Relaxed surfaces of Gd2W2O9 (P21/c)

Miller indices refer to the conventional cell with roughly a = 7.7 Å, b = 9.8 Å, c = 9.3 Å, beta = 108.2°. A slab's termination, or an adsorbate's site, needn't be the most stable one. Unless it was free, the lattice is the bulk crystal's, which may come from another functional.

A (120) slab (24 Gd, 108 O and 24 W atoms), relaxed in r2SCAN:
156
Lattice="9.1899 0 0 -4.556 17.403 0 0 0 30.0346" pbc="T T F"
O -1.449 15.435 7.606
O 0.957 16.528 8.463
O -4.014 16.928 8.865
W -0.427 15.48 8.965
O 0.34 13.757 9.052
O 5.357 14.122 9.121
O 2.876 14.456 9.412
O 7.224 3.653 9.492
O 2.102 3.483 9.716
O -1.964 12.043 9.727
Gd 1.805 1.187 9.781
W 4.224 15.703 9.787
O -0.989 17.162 9.944
Gd 5.724 0.817 10.044
O 1.959 11.808 9.97
O 4.399 4.812 10.317
O 3.159 7.883 10.361
Gd -0.096 11.008 10.506
W -2.943 13.303 10.484
O -1.677 14.795 10.452
O 2.994 16.891 10.476
W 1.601 13.589 10.614
O -0.108 2.227 10.842
O -0.07 5.298 10.811
Gd 3.441 10.117 10.787
O 3.858 2.087 11.023
O 4.844 12.18 11.047
O 0.855 15.263 11.016
W 3.125 3.828 11.126
W 7.869 4.024 11.062
O 4.934 15.353 11.354
Gd 4.685 6.665 11.511
Gd 1.35 7.149 11.509
O 6.42 2.34 11.648
O 5.436 9.17 11.62
O 1.36 9.59 11.554
O 0.249 12.724 11.717
O 1.545 0.496 11.881
O 6.647 5.097 11.901
O 2.687 5.513 12.048
O 2.755 13.747 12.019
O 5.358 0.159 12.151
Gd -1.18 16.339 12.225
O -1.325 10.409 12.271
O -2.593 13.455 12.377
O 1.839 3.153 12.467
W 0.333 1.695 12.617
Gd 2.465 16.011 12.668
O -0.709 3.383 12.943
O 3.148 10.823 12.932
W 5.12 1.965 12.997
O 4.473 3.66 12.963
O -1.991 7.757 13.04
O 3.136 8.044 12.972
O 8.248 0.534 13.129
W 6.496 9.46 13.059
Gd 4.52 12.748 13.3
O 0.584 8.248 13.462
W 1.773 9.738 13.59
O 0.309 15.19 13.629
O 3.731 1.028 13.796
Gd -1.108 12.5 13.804
O 4.978 6.281 13.86
O 6.114 11.156 13.918
O 4.293 15.056 13.931
O -0.345 5.885 13.975
Gd 6.695 4.604 14.263
O 0.674 10.94 14.306
O -2.406 16.189 14.318
O 0.848 1.852 14.428
O 6.233 2.187 14.39
Gd 1.235 4.268 14.373
O 5.149 8.956 14.385
W 3.854 7.435 14.627
W -0.835 7.475 14.79
O -1.496 9.276 14.917
O 2.124 13.684 14.901
O 2.126 16.567 14.981
O 2.508 6.271 15.054
O 2.51 9.154 15.134
O -3.06 13.562 15.118
W -3.721 15.363 15.245
W 0.78 15.403 15.408
O 2.957 3.248 15.644
O -0.848 3.583 15.607
O -0.515 13.882 15.649
Gd 7.955 1.167 15.661
O 7.04 6.649 15.716
O 3.96 11.898 15.729
Gd 2.495 0.831 15.772
O 0.341 7.782 16.104
O -1.48 11.682 16.117
O -4.211 16.953 16.06
O 5.458 4.407 16.239
Gd 5.742 10.338 16.231
O -0.344 16.557 16.175
O 4.325 7.648 16.406
W 2.861 13.1 16.444
O 4.05 14.59 16.572
Gd 0.114 10.091 16.735
O 0.942 4.901 16.905
W 4.069 3.47 17.038
W -1.862 13.378 16.976
O -2.565 15.081 16.995
O 4.717 1.775 17.072
O 0.709 2.052 17.092
O 1.486 12.015 17.103
O 1.498 14.794 17.063
W -0.333 3.74 17.418
Gd 2.169 6.827 17.366
O 7.351 2.282 17.567
O -1.963 9.383 17.657
Gd 5.814 6.499 17.81
O -3.231 12.429 17.764
O 3.832 5.276 17.884
O 1.879 9.091 18.016
O 1.947 17.325 17.987
O 2.543 0.338 18.134
O 7.645 4.939 18.154
O 4.385 10.114 18.318
O 2.77 3.095 18.386
O -0.803 13.668 18.415
O 3.274 13.248 18.481
Gd 3.283 15.689 18.526
Gd -0.052 16.173 18.524
O -0.3 7.485 18.681
W 6.065 1.607 18.908
W 1.321 1.411 18.972
O 5.332 3.348 19.012
O 3.779 7.575 19.018
O -0.21 10.658 18.988
O 0.07 0.137 19.223
O 0.108 3.208 19.193
Gd 1.193 12.721 19.248
W 3.033 9.249 19.421
Gd 4.73 11.83 19.528
O 1.639 5.947 19.558
O 6.31 8.043 19.583
W -1.613 9.535 19.55
O 4.791 0.623 19.718
O 1.475 14.955 19.674
Gd 3.466 4.618 19.991
O 5.622 5.676 20.091
O 2.675 11.03 20.065
W 0.41 7.135 20.248
O 7.087 1.952 20.319
Gd 7.385 4.248 20.253
O -2.592 10.796 20.308
O 1.966 1.782 20.542
O 1.758 8.382 20.622
O -0.723 8.716 20.914
O 4.294 9.081 20.983
W 5.061 7.358 21.07
O -0.542 5.91 21.17
O 3.677 6.31 21.572
O 6.083 7.403 22.429

A (101) slab (24 Gd, 108 O and 24 W atoms), relaxed in r2SCAN:
156
Lattice="9.7256 0 0 0 13.5823 0 0 0 31.6889" pbc="T T F"
O 3.482 0.527 7.997
O 2.113 11.688 7.97
O 1.533 3.131 8.066
O 4.222 3.266 8.264
O 0.702 0.549 8.568
W 2.198 13.148 8.842
O 5.866 5.499 8.852
O 8.825 4.647 8.959
Gd 9.385 2.452 9.21
Gd 5.058 1.432 9.317
W 2.773 3.57 9.252
O 6.304 8.115 9.272
O 6.956 2.894 9.389
O 2.725 5.368 9.476
W 7.115 4.725 9.8
O 1.104 9.903 10.203
Gd 4.351 6.821 10.299
O 3.927 9.032 10.259
O 3.515 13.154 10.341
O 7.995 6.508 10.362
O 3.67 2.516 10.61
O 1.185 3.417 10.575
Gd 0.439 5.73 10.563
O 1.118 12.538 10.582
W 7.159 8.258 10.794
O 2.025 7.426 10.969
O 7.054 10.138 10.961
O 8.839 1.397 11.234
W 2.38 9.226 11.203
O 5.88 0.472 11.257
O 6.125 4.872 11.387
O 8.486 4.121 11.527
Gd 5.34 11.789 11.581
O 8.864 8.443 11.669
Gd 9.235 10.77 11.715
O 3.114 11.035 11.755
O 5.907 7.633 11.887
O 7.726 12.538 12.02
W 2.22 12.796 12.042
W 7.562 0.763 12.33
O 2.021 1.015 12.338
O 3.75 5.98 12.521
O 6.625 2.459 12.589
Gd 0.599 2.797 12.74
O 0.885 5.252 12.715
Gd 4.337 1.787 12.834
O 1.344 9.405 12.852
O 3.739 8.677 12.988
O 3.905 13.05 12.992
W 7.344 4.379 13.057
O 0.973 12.157 13.172
O 2.783 3.56 13.337
O 7.669 6.136 13.419
W 2.5 5.363 13.645
O 5.796 11.087 13.715
O 8.572 0.975 13.848
Gd 9.327 7.936 13.889
O 8.744 10.222 13.879
O 6.195 0.266 14.003
O 8.585 3.661 14.147
O 5.783 4.426 14.069
Gd 5.394 6.925 14.089
O 1.831 7.173 14.126
O 6.875 8.64 14.504
W 2.719 8.97 14.468
W 7.053 10.427 14.825
O 2.911 10.757 14.797
O 1.14 2.103 15.033
O 3.969 1.356 15.108
O 7.952 12.187 15.145
O 3.58 5.517 15.196
Gd 4.317 12.498 15.239
O 1.184 4.805 15.356
O 1.038 9.163 15.444
Gd 0.488 11.462 15.373
W 7.263 0.448 15.562
O 3.952 8.281 15.591
O 2.11 13.247 15.803
O 6.973 2.241 15.886
W 2.4 1.457 16.127
O 8.815 7.207 16.098
O 5.901 6.325 16.245
Gd 5.351 4.026 16.317
O 6.047 10.683 16.333
Gd 9.179 2.99 16.45
O 3.089 3.301 16.545
O 8.443 9.971 16.493
O 8.832 0.549 16.581
O 6.003 13.385 16.656
O 7.774 4.731 16.892
W 2.191 5.061 16.864
W 7.582 6.517 17.221
O 2.012 6.848 17.186
O 3.722 11.827 17.543
O 6.694 8.315 17.564
Gd 0.532 8.563 17.6
O 0.92 11.062 17.62
O 1.332 1.639 17.687
O 3.709 0.93 17.841
O 3.882 5.266 17.81
Gd 4.464 7.552 17.8
O 0.934 4.401 17.974
W 7.363 10.124 18.044
O 2.806 9.352 18.271
O 7.646 11.927 18.353
O 5.836 3.33 18.518
W 2.481 11.109 18.632
O 8.767 2.438 18.697
O 8.602 6.811 18.702
O 6.207 6.083 18.838
Gd 9.2 0.118 18.855
Gd 5.462 12.691 18.949
O 5.748 10.236 18.975
O 1.762 13.029 19.101
O 8.613 9.508 19.168
O 6.884 0.89 19.352
W 2.699 1.143 19.359
W 7.083 2.692 19.647
O 2.863 2.95 19.669
O 1.045 7.855 19.802
O 7.977 4.452 19.935
Gd 4.372 4.718 19.974
O 4.002 7.045 20.02
Gd 0.477 3.699 20.108
O 3.624 11.367 20.163
O 1.262 10.616 20.303
O 1.017 1.434 20.432
O 3.977 0.508 20.455
W 7.243 6.261 20.487
O 2.191 5.35 20.729
O 6.888 8.062 20.721
W 2.297 7.229 20.895
O 5.982 2.95 21.108
Gd 5.302 9.758 21.126
O 6.048 12.071 21.114
O 8.534 12.972 21.079
O 8.378 2.334 21.348
O 3.133 8.979 21.328
O 8.79 6.456 21.431
Gd 9.215 8.666 21.391
O 5.967 5.585 21.487
W 2.252 10.763 21.889
O 7.588 10.12 22.214
O 2.094 12.593 22.301
Gd 0.196 0.473 22.372
O 1.441 7.373 22.418
W 7.636 11.918 22.437
Gd 4.523 13.036 22.479
O 3.962 10.841 22.731
W 7.061 2.339 22.848
O 1.004 9.989 22.838
O 5.566 1.356 23.122
O 9.085 12.222 23.425
O 6.396 12.356 23.623
O 8.346 1.379 23.692
O 6.976 3.8 23.72

A (12-1) slab (24 Gd, 108 O and 24 W atoms), relaxed in r2SCAN with the first 94 atoms held:
156
Lattice="9.9653 0 0 2.7111 16.4838 0 0 0 31.0081" pbc="T T F"
O 5.303 11.535 11.98
Gd 2.849 3.922 12.067
O 3.107 9.384 12.097
O 10.665 11.343 12.114
W 6.426 0.379 12.277
Gd 3.032 11.835 12.308
Gd 9.515 13.565 12.306
O 9.403 8.88 12.554
O 6.308 9.229 12.557
O 11.8 13.927 12.611
O 4.94 1.419 12.852
O 2.293 1.797 12.929
W 6.293 7.261 12.885
W 3.082 7.738 12.921
O 7.158 13.729 12.883
O 7.616 1.478 13.036
O 4.482 13.886 12.994
O 2.815 16.166 13.253
Gd 9.973 1.978 13.367
O 3.139 5.794 13.496
O 9.903 6.28 13.488
O 9.111 15.577 13.594
O 5.911 16.062 13.586
Gd 6.33 3.395 13.715
O 6.234 5.691 13.829
O 8.688 3.895 14.046
O 4.568 7.97 14.087
O 4.045 3.575 14.152
O 1.399 3.954 14.23
O 1.891 8.128 14.199
W 5.968 14.118 14.16
W 2.756 14.596 14.197
O 7.214 7.929 14.471
O 2.742 12.627 14.525
O 9.611 12.976 14.528
W 9.878 4.994 14.805
Gd 9.499 8.292 14.776
Gd 6.018 10.022 14.774
Gd 3.49 1.451 15.015
O 8.349 10.513 14.968
O 5.942 12.473 14.985
O 3.746 10.321 15.101
O 11.005 10.584 15.247
W 3.124 4.884 15.271
O 4.209 14.754 15.313
O 5.761 1.671 15.4
O 1.158 1.486 15.542
O 11.519 14.998 15.466
O 6.915 14.813 15.608
O 8.468 1.73 15.695
W 9.552 11.6 15.737
O 1.671 5.899 15.761
O 8.931 6.163 15.907
O 6.734 4.011 16.023
O 4.327 5.97 16.04
Gd 9.187 15.033 15.993
Gd 6.659 6.462 16.234
Gd 3.177 8.192 16.232
W 2.799 11.49 16.203
O 3.065 3.508 16.48
O 9.935 3.856 16.483
O 5.462 8.554 16.537
W 9.92 1.888 16.811
W 6.709 2.366 16.848
O 10.785 8.356 16.809
O 11.278 12.53 16.778
O 8.109 8.513 16.921
O 8.631 12.908 16.856
O 3.989 12.589 16.962
O 6.442 10.793 17.179
Gd 6.346 13.089 17.293
O 6.766 0.422 17.422
O 3.565 0.907 17.414
O 2.773 10.204 17.52
O 9.538 10.689 17.513
Gd 2.703 14.506 17.641
O 9.861 0.318 17.755
O 8.195 2.598 18.014
O 5.061 15.006 17.972
O 5.519 2.755 18.125
W 9.595 8.745 18.087
W 6.383 9.223 18.123
O 10.384 14.686 18.079
O 7.737 15.065 18.156
O 0.876 2.557 18.397
O 6.369 7.254 18.451
O 3.273 7.603 18.454
Gd 3.161 2.919 18.702
Gd 9.645 4.649 18.701
W 6.251 16.105 18.731
O 2.011 5.141 18.894
O 9.569 7.1 18.911
Gd 9.828 12.561 18.941
O 7.373 4.948 19.028
O 11.792 12.345 7.703
O 8.582 2.631 8.979
O 12.064 14.794 8.977
W 11.899 12.994 9.287
O 6.338 11.821 9.692
O 9.156 5.117 9.848
Gd 2.74 9.183 9.94
O 5.037 9.42 9.957
O 10.454 9.371 10.086
O 2.582 11.272 10.091
O 10.304 13.03 10.123
O 7.858 9.536 10.333
W 8.972 3.377 10.467
O 3.517 13.479 10.531
O 3.449 2.067 10.727
W 6.272 10.38 10.785
Gd 5.635 13.545 10.924
Gd 12.475 15.795 10.873
O 4.861 15.994 10.908
O 10.125 15.967 11.073
O 9.7 1.661 11.198
Gd 9.828 6.561 11.258
O 7.524 16.099 11.251
O 2.127 7.139 11.373
W 9.453 10.211 11.377
O 7.478 3.51 11.471
O 0.734 4.059 11.533
O 8.185 11.557 11.698
W 3.285 0.615 11.762
O 7.599 6.86 11.773
O 4.776 7.058 11.839
O 7.9 9.426 19.169
O 5.078 9.624 19.235
W 9.392 15.869 19.246
O 4.491 4.927 19.31
O 11.942 12.425 19.475
O 5.199 12.974 19.537
W 3.223 6.273 19.631
O 10.55 9.345 19.635
Gd 2.848 9.923 19.75
O 5.152 0.384 19.757
O 2.977 14.822 19.81
O 2.551 0.516 19.935
O 7.816 0.49 20.1
Gd 0.201 0.689 20.135
Gd 7.041 2.939 20.084
W 6.404 6.104 20.223
O 9.228 14.417 20.281
O 9.159 3.005 20.477
W 3.704 13.107 20.541
O 4.819 6.948 20.676
O 2.373 3.454 20.885
O 10.094 5.212 20.917
O 2.223 7.113 20.922
O 7.639 7.064 21.051
Gd 9.937 7.301 21.068
O 3.52 11.367 21.16
O 6.338 4.663 21.316
W 0.777 3.489 21.721
O 0.612 1.69 22.031
O 4.094 13.853 22.029
O 0.884 4.138 23.305
